Relaxed structures: P63/mmc PtSb(10-10) on Pm-3m KMgH3(100)

4 cells of PtSb(10-10) on 6 of KMgH3(100), with [0001] along [011]; the film is strained by +1.8% and +1.3% in the plane and −1.6% along its normal. The learned potential PET-MAD placed the film on the substrate, for up to three pairs of terminations. DFT then relaxed up to 6 Å on each side of the interface, with the rest of the substrate held and the rest of the film rigid, and the same atoms of each slab alone.

The interface (90 H, 30 K, 30 Mg, 32 Pt and 32 Sb atoms), relaxed in r2SCAN+rVV10:
214
Lattice="3.9735 3.9735 0 -11.9205 11.9205 0 0 0 48" pbc="T T F"
H 1.977 1.982 6.782
H -1.996 5.955 6.782
K -0.002 7.941 6.844
H -5.97 9.929 6.782
K -3.976 11.914 6.844
K -7.949 15.888 6.844
Mg -1.986 5.955 8.658
Mg -5.959 9.929 8.658
Mg -9.933 13.902 8.658
H -0.066 1.938 8.81
H -2.037 3.908 8.813
H 2.034 4.033 8.811
H -4.04 5.912 8.81
H 0.061 6.008 8.811
H -6.01 7.881 8.813
H -1.94 8.006 8.811
H -8.013 9.885 8.81
H -3.912 9.981 8.811
H -9.984 11.855 8.813
H -5.913 11.98 8.811
H -7.886 13.955 8.811
Mg 1.986 5.956 9.022
Mg -1.988 9.93 9.022
Mg -5.961 13.903 9.022
H 1.984 1.985 10.763
K -0.003 3.971 10.759
K 3.974 3.972 10.798
H -1.99 5.958 10.763
K -3.977 7.945 10.759
K 0.001 7.946 10.798
H -5.963 9.932 10.763
K -7.95 11.918 10.759
K -3.973 11.919 10.798
H 1.984 5.961 10.88
H -1.99 9.934 10.88
H -5.963 13.908 10.88
Mg -1.987 1.987 12.792
H 0 1.987 12.792
Mg 1.987 1.987 12.792
H -1.987 3.974 12.792
H 1.987 3.974 12.792
Mg -5.96 5.96 12.792
H -3.974 5.96 12.792
Mg -1.987 5.96 12.792
H 0 5.96 12.792
H -5.96 7.947 12.792
H -1.987 7.947 12.792
Mg -9.934 9.934 12.792
H -7.947 9.934 12.792
Mg -5.96 9.934 12.792
H -3.973 9.934 12.792
H -9.934 11.921 12.792
H -5.96 11.92 12.792
H -7.947 13.907 12.792
K 0 0 14.779
H -1.987 1.987 14.779
H 1.987 1.987 14.779
K -3.974 3.973 14.779
K 0 3.974 14.779
H -5.96 5.96 14.779
H -1.987 5.96 14.779
K -7.947 7.947 14.779
K -3.973 7.947 14.779
H -9.934 9.934 14.779
H -5.96 9.934 14.779
K -7.947 11.921 14.779
Mg -1.987 1.987 16.765
H 0 1.987 16.765
Mg 1.987 1.987 16.765
H -1.987 3.974 16.765
H 1.987 3.974 16.765
Mg -5.96 5.96 16.765
H -3.974 5.96 16.765
Mg -1.987 5.96 16.765
H 0 5.96 16.765
H -5.96 7.947 16.765
H -1.987 7.947 16.765
Mg -9.934 9.934 16.765
H -7.947 9.934 16.765
Mg -5.96 9.934 16.765
H -3.973 9.934 16.765
H -9.934 11.921 16.765
H -5.96 11.92 16.765
H -7.947 13.907 16.765
K 0 0 18.752
H -1.987 1.987 18.752
H 1.987 1.987 18.752
K -3.974 3.973 18.752
K 0 3.974 18.752
H -5.96 5.96 18.752
H -1.987 5.96 18.752
K -7.947 7.947 18.752
K -3.973 7.947 18.752
H -9.934 9.934 18.752
H -5.96 9.934 18.752
K -7.947 11.921 18.752
Mg -1.987 1.987 20.739
H 0 1.987 20.739
Mg 1.987 1.987 20.739
H -1.987 3.974 20.739
H 1.987 3.974 20.739
Mg -5.96 5.96 20.739
H -3.974 5.96 20.739
Mg -1.987 5.96 20.739
H 0 5.96 20.739
H -5.96 7.947 20.739
H -1.987 7.947 20.739
Mg -9.934 9.934 20.739
H -7.947 9.934 20.739
Mg -5.96 9.934 20.739
H -3.973 9.934 20.739
H -9.934 11.921 20.739
H -5.96 11.92 20.739
H -7.947 13.907 20.739
H -1.985 1.986 22.75
H 1.987 1.987 22.685
K -0.001 3.976 22.743
H -5.96 5.961 22.747
H -2.008 5.982 22.678
K -3.973 7.948 22.736
H -9.935 9.935 22.748
H -5.939 9.914 22.679
K -7.945 11.919 22.743
K 0 0.001 22.794
K -3.972 3.972 22.771
K -7.949 7.949 22.77
Mg 1.987 1.988 24.584
Mg -1.99 5.964 24.578
Mg -5.957 9.932 24.579
H -1.95 4.028 24.695
H -0.054 5.926 24.695
Mg -5.96 5.962 24.733
H -7.893 9.97 24.696
H -5.996 11.868 24.696
Mg -2.006 2.008 24.771
H 0.03 2.034 24.752
H 1.942 3.945 24.752
H -3.95 6.01 24.76
H -2.035 7.924 24.76
H -5.912 7.972 24.76
Mg -9.912 9.914 24.766
H -3.997 9.887 24.76
H -9.887 11.951 24.751
H -7.976 13.862 24.751
H -2.234 2.235 26.697
H -9.689 9.69 26.695
K 0.021 3.955 26.77
H -5.963 5.965 26.755
K -3.972 7.948 26.823
K -7.968 11.944 26.77
Sb -0.009 0.011 28.518
Sb -2.91 2.913 28.497
Sb -9.023 9.026 28.499
Sb -5.967 5.969 28.647
Pt -3.469 5.473 29.632
Pt -1.496 7.444 29.632
Pt -6.465 8.469 29.631
Pt -4.493 10.441 29.63
Pt -0.478 2.472 29.723
Pt 1.504 4.454 29.723
Pt -9.466 11.46 29.721
Pt -7.484 13.442 29.721
Sb 1.98 1.996 30.724
Sb -1.015 4.99 30.723
Sb -3.981 7.957 30.746
Sb -6.947 10.923 30.722
Sb -1.497 1.5 32.047
Sb -4.467 4.469 31.972
Sb -7.468 7.47 31.971
Sb -10.437 10.439 32.046
Pt -1.984 3.983 33.135
Pt -0.007 5.959 33.134
Pt -4.975 6.962 33.113
Pt -2.986 8.951 33.112
Pt -7.954 9.953 33.134
Pt -5.977 11.93 33.134
Pt 0.992 1.008 33.156
Pt 2.968 2.984 33.155
Sb 0.49 3.486 34.276
Sb -2.491 6.466 34.276
Sb -5.471 9.446 34.276
Sb -8.451 12.426 34.276
Sb -0.007 0.009 35.498
Sb -2.988 2.989 35.498
Sb -5.968 5.969 35.498
Sb -8.948 8.949 35.498
Pt -0.511 2.488 36.644
Pt 1.486 4.481 36.646
Pt -3.491 5.468 36.644
Pt -1.494 7.461 36.646
Pt -6.471 8.449 36.644
Pt -4.474 10.441 36.646
Pt -9.451 11.429 36.644
Pt -7.454 13.422 36.646
Sb 1.977 1.992 37.763
Sb -1.003 4.972 37.763
Sb -3.983 7.952 37.763
Sb -6.963 10.932 37.763
Sb 2.474 5.469 39.081
Sb -0.506 8.449 39.081
Sb -3.486 11.429 39.081
Sb -6.466 14.409 39.081
Pt 0.99 1.007 40.065
Pt 2.96 2.973 40.066
Pt -1.991 3.988 40.065
Pt -0.02 5.953 40.066
Pt -4.971 6.968 40.065
Pt -3 8.933 40.066
Pt -7.951 9.948 40.065
Pt -5.98 11.913 40.066
Sb 0.487 3.481 41.245
Sb -2.493 6.461 41.245
Sb -5.474 9.441 41.245
Sb -8.454 12.421 41.245

The strained slab of P63/mmc PtSb(10-10) alone (32 Pt and 32 Sb atoms), relaxed in r2SCAN+rVV10:
64
Lattice="3.9735 3.9735 0 -11.9205 11.9205 0 0 0 25.92" pbc="T T F"
Sb -0.008 0.009 6.648
Sb -2.988 2.989 6.648
Sb -5.969 5.969 6.648
Sb -8.949 8.95 6.648
Pt -0.511 2.485 7.797
Pt 1.488 4.487 7.798
Pt -3.492 5.465 7.797
Pt -1.492 7.467 7.798
Pt -6.472 8.445 7.797
Pt -4.472 10.447 7.798
Pt -9.452 11.425 7.797
Pt -7.452 13.427 7.798
Sb 1.979 1.996 8.762
Sb -1.002 4.976 8.762
Sb -3.982 7.957 8.762
Sb -6.962 10.937 8.762
Sb -1.498 1.5 10.115
Sb -4.478 4.481 10.115
Sb -7.458 7.461 10.115
Sb -10.438 10.441 10.115
Pt 0.994 1.012 11.211
Pt 2.965 2.984 11.211
Pt -1.986 3.992 11.211
Pt -0.015 5.964 11.211
Pt -4.966 6.972 11.211
Pt -2.995 8.944 11.211
Pt -7.946 9.952 11.211
Pt -5.975 11.924 11.211
Sb 0.49 3.488 12.348
Sb -2.49 6.468 12.348
Sb -5.47 9.448 12.348
Sb -8.45 12.429 12.348
Sb -0.007 0.011 13.57
Sb -2.987 2.991 13.57
Sb -5.967 5.971 13.57
Sb -8.947 8.952 13.57
Pt -0.51 2.491 14.717
Pt 1.487 4.484 14.718
Pt -3.491 5.471 14.717
Pt -1.493 7.464 14.718
Pt -6.471 8.451 14.717
Pt -4.473 10.444 14.718
Pt -9.451 11.431 14.717
Pt -7.454 13.424 14.718
Sb 1.978 1.995 15.835
Sb -1.003 4.975 15.835
Sb -3.983 7.955 15.835
Sb -6.963 10.935 15.835
Sb 2.474 5.471 17.154
Sb -0.506 8.451 17.154
Sb -3.486 11.432 17.154
Sb -6.466 14.412 17.154
Pt 0.99 1.01 18.138
Pt 2.961 2.975 18.139
Pt -1.99 3.99 18.138
Pt -0.02 5.955 18.139
Pt -4.97 6.97 18.138
Pt -3 8.935 18.139
Pt -7.95 9.95 18.138
Pt -5.98 11.916 18.139
Sb 0.487 3.483 19.317
Sb -2.493 6.463 19.317
Sb -5.473 9.444 19.317
Sb -8.453 12.424 19.317
